Relaxed structures: I-42d CuAlS2(110) on P3121 Te(10-10)

2 cells of CuAlS2(110) on 3 of Te(10-10), with [1-10] along [1-21-3]; the film is strained by +4.4% and −2.1% in the plane and −1.2% along its normal. The learned potential PET-MAD placed the film on the substrate, for up to three pairs of terminations. DFT then relaxed up to 6 Å on each side of the interface, with the rest of the substrate held and the rest of the film rigid, and the same atoms of each slab alone.

The strained slab of I-42d CuAlS2(110) alone (20 Al, 20 Cu and 40 S atoms), relaxed in r2SCAN+rVV10:
80
Lattice="4.4666 5.9503 0 -8.9331 5.9503 0 0 0 30.72" pbc="T T F"
S -5.62 4.829 6.724
S 1.08 4.829 6.724
S -1.237 1.876 7.088
S -3.47 7.827 7.088
Cu 0.753 2.835 7.614
Al -3.863 5.702 7.614
Al 2.837 5.702 7.615
Cu -1.48 8.786 7.614
Cu -6.493 5.467 8.717
Cu 0.207 5.467 8.717
Al -2.299 2.634 8.909
S -2.194 4.878 8.857
Al -4.532 8.584 8.909
S -4.428 10.828 8.857
S -6.685 7.788 8.955
S 0.014 7.788 8.955
S -1.156 1.904 10.747
Al 1.037 2.562 10.73
Cu -3.429 5.551 10.694
Cu 3.271 5.551 10.694
S -3.389 7.854 10.747
Al -1.197 8.512 10.73
S -5.64 4.82 10.779
S 1.06 4.82 10.779
Cu -2.346 2.57 12.588
S -2.266 4.87 12.613
Al -6.785 5.561 12.607
Al -0.085 5.561 12.607
S -6.78 7.811 12.571
S -0.08 7.811 12.571
Cu -4.58 8.521 12.588
S -4.499 10.82 12.613
Cu 1.003 2.567 14.439
S -5.616 4.867 14.42
S 1.084 4.867 14.42
Al -3.435 5.561 14.425
Al 3.265 5.561 14.425
Cu -1.23 8.517 14.439
S -1.199 1.862 14.46
S -3.432 7.812 14.46
Al -2.318 2.586 16.292
S -2.314 4.836 16.256
Cu -6.813 5.545 16.273
Cu -0.113 5.545 16.273
S -6.732 7.845 16.298
S -0.032 7.845 16.298
Al -4.551 8.536 16.292
S -4.547 10.787 16.256
S -1.149 1.892 18.106
Al 1.031 2.586 18.11
S -5.665 4.837 18.145
S 1.035 4.837 18.145
Cu -3.464 5.542 18.124
Cu 3.236 5.542 18.124
S -3.382 7.843 18.106
Al -1.202 8.537 18.11
S -6.751 7.79 19.933
S -0.051 7.79 19.933
Cu -2.331 2.576 20.032
S -2.274 4.873 19.96
Al -6.783 5.532 19.988
Al -0.083 5.532 19.988
Cu -4.564 8.526 20.032
S -4.507 10.823 19.96
S -1.077 1.909 21.846
S -5.573 4.808 21.759
S 1.127 4.808 21.759
Al -3.427 5.621 21.79
Al 3.273 5.621 21.79
S -3.31 7.859 21.846
Cu 1.381 2.5 21.99
Cu -0.852 8.451 21.99
Al -2.76 2.731 23.065
Cu -7.082 5.815 23.071
Cu -0.382 5.815 23.071
Al -4.993 8.682 23.065
S -2.361 4.846 23.597
S -4.594 10.796 23.597
S -6.718 7.793 23.984
S -0.018 7.793 23.984
